Relaxed structures from a DFT study of the reaction MoI* → Mo* + I* on Mo(110) precovered with 8.0 O per nm²

They can include metastable forms and reference structures, such as a clean host or a free molecule. Learned potentials proposed many of the starting structures, and made any amorphous part.

A slab (Mo64O9), relaxed in rev-vdW-DF2 with the first 32 atoms held:
73
Lattice="10.9074 0 0 -3.6358 10.2836 0 0 0 22.5" pbc="T T F"
Mo 0 0 6
Mo 2.727 0 6
Mo 5.454 0 6
Mo 8.181 0 6
Mo -0.909 2.571 6
Mo 1.818 2.571 6
Mo 4.545 2.571 6
Mo 7.272 2.571 6
Mo -1.818 5.142 6
Mo 0.909 5.142 6
Mo 3.636 5.142 6
Mo 6.363 5.142 6
Mo -2.727 7.713 6
Mo 0 7.713 6
Mo 2.727 7.713 6
Mo 5.454 7.713 6
Mo 0.909 1.285 8.226
Mo 3.636 1.285 8.226
Mo 6.363 1.285 8.226
Mo 9.089 1.285 8.226
Mo 0 3.856 8.226
Mo 2.727 3.856 8.226
Mo 5.454 3.856 8.226
Mo 8.181 3.856 8.226
Mo -0.909 6.427 8.226
Mo 1.818 6.427 8.226
Mo 4.545 6.427 8.226
Mo 7.272 6.427 8.226
Mo -1.818 8.998 8.226
Mo 0.909 8.998 8.226
Mo 3.636 8.998 8.226
Mo 6.363 8.998 8.226
Mo 8.157 0.025 10.449
Mo 9.054 5.161 10.423
Mo 5.434 7.737 10.435
Mo 8.156 7.711 10.448
Mo 7.249 10.275 10.427
Mo 2.702 0.002 10.483
Mo 5.445 0.01 10.493
Mo 1.793 2.577 10.487
Mo 4.543 2.571 10.487
Mo 7.257 2.594 10.455
Mo 9.964 2.584 10.462
Mo 0.88 5.153 10.494
Mo 3.632 5.152 10.493
Mo 6.357 5.153 10.457
Mo -0.03 7.727 10.498
Mo 2.725 7.726 10.493
Mo 9.112 1.252 12.591
Mo 0.823 1.422 12.65
Mo -0.125 4.059 12.634
Mo 7.237 6.433 12.568
Mo 6.337 9.023 12.561
Mo 3.567 1.361 12.745
Mo 5.375 3.786 12.667
Mo 8.131 3.875 12.676
Mo 4.541 6.343 12.701
Mo 1.723 6.503 12.741
Mo -1.037 6.555 12.673
Mo 3.633 8.905 12.701
Mo 0.834 9.078 12.745
Mo -1.924 9.171 12.659
Mo 6.365 1.197 12.751
Mo 2.644 3.916 12.751
O 7.856 2.233 13.818
O 5.043 2.189 13.907
O 2.146 2.268 13.896
O 4.126 4.746 13.903
O 1.246 4.832 13.886
O 3.231 7.287 13.889
O 0.316 7.403 13.886
O 2.342 9.842 13.92
O -0.557 9.981 13.895
